Relaxed structures from a DFT study of interstitial H in amorphous In-Ga oxide (In:Ga = 1:2)

They can include metastable forms and reference structures, such as a clean host or a free molecule. Learned potentials proposed many of the starting structures, and made any amorphous part.

A periodic cell (Ga48HIn24O108, charge -1), relaxed in r2SCAN:
181
Lattice="13.0232 0 0 0 13.0232 0 0 0 13.0232" pbc="T T T"
In 12.731 0.43 0.014
O 1.449 4.733 0.008
In 10.105 5.269 0.003
O 2.252 10.341 0.104
O 0.355 7.199 0.219
O 9.227 3.397 0.461
Ga 9.131 8.188 0.498
O 9.573 10.027 0.464
Ga 11.286 10.661 0.469
O 8.373 6.373 0.642
Ga 2.567 12.169 0.579
O 0.564 2.226 0.694
O 3.039 1.167 0.767
O 11.887 4.406 0.785
Ga 7.425 3.46 0.971
O 9.092 12.533 1.025
In 2.134 8.385 1.139
H 3.863 0.989 1.243
In 3.471 4.748 1.209
O 11.095 1.37 1.307
Ga 0.356 5.667 1.285
In 5.064 10.64 1.309
O 6.824 1.763 1.375
O 6.852 9.522 1.577
Ga 8.106 10.965 1.581
O 0.952 12.71 1.593
In 5.793 7.615 1.744
O 6.56 12.193 1.865
Ga 11.884 2.992 2.062
O 5.081 5.65 2.134
O 2.093 6.223 2.108
O 4.096 8.796 2.081
O 3.527 11.775 2.135
Ga 1.603 1.661 2.208
O 11.636 11.02 2.21
O 9.398 8.312 2.428
O 7.649 4.128 2.722
O 2.652 3.46 2.771
In 10.113 13.002 2.776
O 1.595 9.331 2.88
Ga 6.796 0.7 2.957
O 12.805 5.228 3.048
In 0.571 11.168 3.062
O 0.152 2.305 3.182
O 9.937 5.678 3.154
O 6.899 6.938 3.387
O 8.981 11.075 3.369
O 2.697 0.99 3.527
O 10.671 2.96 3.527
Ga 6.188 5.057 3.49
Ga 8.72 7.04 3.518
In 10.625 9.59 3.549
O 8.446 0.862 3.835
Ga 3.887 2.34 3.839
Ga 9.22 4.025 3.752
O 5.224 0.882 3.934
Ga 3.506 12.328 3.93
In 1.697 5.1 3.955
Ga 11.527 6.171 3.977
O 11.931 7.936 3.953
Ga 3.29 9.158 3.957
O 5.17 3.614 4.085
O 11.522 0.049 4.346
O 4.404 10.64 4.306
O 1.802 11.788 4.54
O 12.351 10.35 4.682
O 4.385 7.851 4.892
In 12.196 2.045 4.973
Ga 0.229 8.595 5.187
O 6.242 5.373 5.443
O 0.85 6.651 5.437
O 8.614 7.164 5.365
O 2.031 8.974 5.401
In 8.204 10.971 5.423
O 8.766 4.326 5.483
O 3.058 5.212 5.493
In 6.388 7.514 5.545
O 0.488 3.9 5.605
O 9.892 9.672 5.571
Ga 11.541 11.739 5.668
O 6.536 12.249 5.73
O 3.559 2.49 5.758
Ga 4.612 4.323 5.773
O 11.169 5.69 5.78
In 8.873 1.124 5.937
O 6.699 9.591 5.914
Ga 5.16 10.943 5.965
O 3.845 12.523 6.063
In 5.385 1.043 6.225
O 0.782 1.357 6.21
O 7.181 2.181 6.223
In 2.928 7.236 6.311
O 9.784 12.241 6.34
O 10.685 2.054 6.447
Ga 1.837 2.829 6.423
Ga 12.873 5.453 6.44
In 1.77 12.584 6.439
Ga 9.396 5.94 6.547
Ga 7.231 4.015 6.619
O 12.37 8.479 6.926
O 12.905 11.733 6.913
Ga 10.544 8.845 7.062
O 5.435 3.749 7.333
O 4.198 6.24 7.684
O 6.641 7.601 7.693
O 4.846 10.032 7.651
O 8.415 4.911 7.868
O 9.809 7.356 7.885
O 7.753 11.104 7.901
Ga 6.703 9.491 7.975
O 2.126 3.45 8.092
O 2.271 8.364 8.1
Ga 11.126 1.852 8.199
O 0.112 5.761 8.207
O 10.519 10.295 8.245
O 5.48 0.565 8.261
Ga 9.531 11.925 8.348
O 8.47 0.474 8.451
In 0.352 7.834 8.613
O 11.189 0.08 8.73
Ga 12.779 12.198 8.676
O 1.356 0.039 8.806
In 3.885 4.447 8.767
O 12.397 3.034 8.85
Ga 5.525 6.766 8.877
Ga 3.612 9.329 8.87
Ga 6.769 12.387 8.88
Ga 0.85 4.287 9.195
O 9.896 2.633 9.392
O 7.473 9.145 9.647
Ga 8.656 4.566 9.685
O 12.769 10.752 9.836
In 8.994 7.805 9.87
O 4.665 8.115 9.861
Ga 5.141 1.242 9.992
Ga 8.402 1.552 10.008
O 2.299 5.239 9.963
O 5.888 11.133 10.019
O 4.449 2.952 10.106
O 7.478 3.197 10.07
O 5.426 5.359 10.068
Ga 10.994 10.256 10.066
O 2.976 10.401 10.241
Ga 1.983 0.602 10.432
Ga 11.355 3.51 10.374
O 7.926 6.136 10.448
O 9.595 11.402 10.387
O 3.752 0.128 10.47
O 6.836 0.507 10.474
O 10.879 8.483 10.476
O 0.49 7.914 10.667
O 12.916 4.534 10.883
O 10.112 4.781 10.892
Ga 5.989 3.771 11.018
Ga 4.383 11.375 11.058
O 1.763 2.303 11.173
Ga 6.995 9.955 11.283
In 1.158 10.378 11.369
In 1.588 6.277 11.541
O 9.053 0.999 11.727
Ga 4.553 8.094 11.704
O 11.708 2.28 11.795
O 1.312 12.565 11.86
O 5.512 1.989 12.018
Ga 12.08 7.987 11.974
O 8.012 8.377 11.981
O 5.237 9.751 12.114
Ga 9.315 12.16 12.111
Ga 0.458 3.319 12.224
Ga 7.242 6.373 12.18
In 3.56 2.773 12.293
O 7.544 11.449 12.335
O 2.956 7.584 12.387
O 11.253 12.161 12.404
O 12.475 9.709 12.507
O 6.744 4.474 12.578
O 5.634 7.032 12.727
In 6.457 0.272 12.817
Ga 10.142 1.956 12.834
O 4.524 12.138 12.774
O 10.695 7.259 12.917

A periodic cell (Ga48HIn24O108, charge -1), relaxed in HSE06:
181
Lattice="13.0232 0 0 0 13.0232 0 0 0 13.0232" pbc="T T T"
In 12.735 0.427 0.049
O 1.436 4.74 0.003
O 2.24 10.35 0.095
O 0.374 7.216 0.231
O 9.235 3.404 0.435
Ga 9.159 8.177 0.486
O 9.581 10.017 0.463
Ga 11.292 10.645 0.467
O 8.411 6.363 0.615
Ga 2.561 12.165 0.602
O 0.567 2.219 0.699
O 3.035 1.155 0.78
O 11.882 4.417 0.811
Ga 7.441 3.466 0.959
O 9.112 12.503 1.039
In 2.141 8.392 1.119
In 3.471 4.742 1.23
H 3.845 0.968 1.268
O 11.085 1.376 1.317
Ga 0.36 5.677 1.286
In 5.074 10.651 1.301
O 6.859 1.761 1.351
O 6.841 9.535 1.579
Ga 8.111 10.958 1.592
O 0.949 12.682 1.601
In 5.785 7.625 1.738
O 6.568 12.204 1.851
Ga 11.868 2.994 2.066
O 5.083 5.661 2.119
O 2.102 6.203 2.111
O 4.1 8.803 2.066
O 3.551 11.779 2.136
Ga 1.615 1.695 2.223
O 11.648 10.966 2.211
O 9.403 8.315 2.427
O 7.65 4.135 2.713
O 2.644 3.45 2.783
In 10.105 12.993 2.777
Ga 6.804 0.713 2.933
O 1.616 9.338 2.853
O 12.812 5.265 3.056
In 0.56 11.137 3.064
O 0.139 2.306 3.177
O 9.93 5.698 3.18
O 6.894 6.952 3.372
O 8.977 11.072 3.384
O 2.722 0.987 3.515
O 10.671 2.984 3.537
Ga 6.188 5.07 3.476
Ga 8.71 7.055 3.519
In 10.614 9.589 3.564
O 8.451 0.867 3.817
Ga 9.217 4.046 3.752
O 5.263 0.919 3.943
Ga 3.901 2.337 3.853
Ga 3.28 9.147 3.948
Ga 3.477 12.309 3.933
In 1.691 5.106 3.954
Ga 11.524 6.18 3.989
O 11.917 7.946 3.985
O 5.153 3.642 4.069
O 11.494 0.062 4.347
O 4.37 10.632 4.321
O 1.771 11.799 4.53
O 12.33 10.357 4.699
O 4.377 7.858 4.901
In 12.203 2.047 4.969
Ga 0.206 8.589 5.219
O 6.24 5.384 5.425
O 8.591 7.158 5.363
O 2.01 8.951 5.378
In 8.197 10.96 5.442
O 8.755 4.324 5.482
O 3.057 5.222 5.473
O 0.84 6.644 5.46
In 6.38 7.516 5.544
O 0.491 3.897 5.601
O 9.875 9.664 5.58
Ga 11.534 11.757 5.67
O 6.523 12.224 5.725
O 3.567 2.501 5.757
Ga 4.614 4.338 5.76
O 11.161 5.691 5.789
In 8.896 1.138 5.888
O 6.687 9.587 5.916
Ga 5.152 10.928 5.963
O 3.829 12.532 6.042
In 5.409 1.014 6.213
O 0.796 1.368 6.189
O 7.202 2.161 6.248
In 2.918 7.234 6.3
O 9.768 12.25 6.335
O 10.694 2.042 6.439
Ga 1.848 2.837 6.418
Ga 12.863 5.436 6.438
In 1.763 12.598 6.421
Ga 9.384 5.945 6.547
Ga 7.232 4.006 6.618
O 12.908 11.762 6.905
O 12.363 8.479 6.955
Ga 10.537 8.851 7.072
O 5.441 3.775 7.317
O 4.157 6.23 7.688
O 6.598 7.611 7.689
O 4.833 10.041 7.657
O 8.423 4.901 7.867
O 9.783 7.37 7.883
O 7.748 11.096 7.905
Ga 6.685 9.495 7.984
O 2.129 3.453 8.088
O 2.262 8.372 8.085
Ga 11.116 1.848 8.196
O 0.108 5.74 8.2
O 10.524 10.306 8.246
O 5.489 0.561 8.252
Ga 9.531 11.923 8.357
O 8.462 0.445 8.506
In 0.368 7.794 8.605
O 11.189 0.075 8.71
Ga 12.781 12.205 8.671
O 1.348 0.053 8.819
O 12.394 3.018 8.843
In 3.885 4.439 8.771
Ga 5.487 6.769 8.864
Ga 3.595 9.333 8.87
Ga 6.778 12.393 8.89
Ga 0.851 4.279 9.194
O 9.899 2.614 9.398
Ga 8.665 4.567 9.685
O 7.461 9.14 9.652
O 12.776 10.764 9.834
In 8.987 7.816 9.873
O 4.639 8.113 9.859
Ga 5.13 1.241 9.974
Ga 8.402 1.548 10.032
O 2.299 5.229 9.965
O 5.437 5.358 10.049
O 5.896 11.142 10.024
O 4.471 2.955 10.101
O 7.496 3.201 10.091
Ga 11.008 10.251 10.063
O 2.97 10.404 10.246
Ga 1.988 0.609 10.439
Ga 11.365 3.485 10.373
O 9.623 11.398 10.403
O 3.752 0.124 10.461
O 6.811 0.529 10.489
O 7.958 6.136 10.46
O 10.866 8.486 10.47
O 0.463 7.833 10.647
O 12.925 4.497 10.877
O 10.131 4.765 10.878
Ga 5.995 3.771 11.015
Ga 4.388 11.375 11.054
O 1.796 2.301 11.195
Ga 7.002 9.957 11.291
In 1.152 10.442 11.373
In 1.605 6.268 11.544
O 9.06 0.987 11.739
Ga 4.559 8.096 11.701
O 11.713 2.275 11.807
O 1.304 12.586 11.866
O 5.497 2.001 12.036
Ga 12.094 7.982 11.956
O 8.024 8.383 11.982
O 5.241 9.751 12.103
Ga 9.326 12.151 12.122
Ga 0.478 3.307 12.224
Ga 7.255 6.373 12.18
In 3.571 2.767 12.328
O 7.549 11.461 12.326
O 2.966 7.576 12.383
O 11.264 12.166 12.44
O 12.469 9.715 12.463
O 6.74 4.479 12.577
O 5.658 7.054 12.724
In 6.444 0.274 12.804
Ga 10.149 1.954 12.834
O 4.527 12.132 12.77
O 10.72 7.249 12.904
In 10.127 5.263 12.992
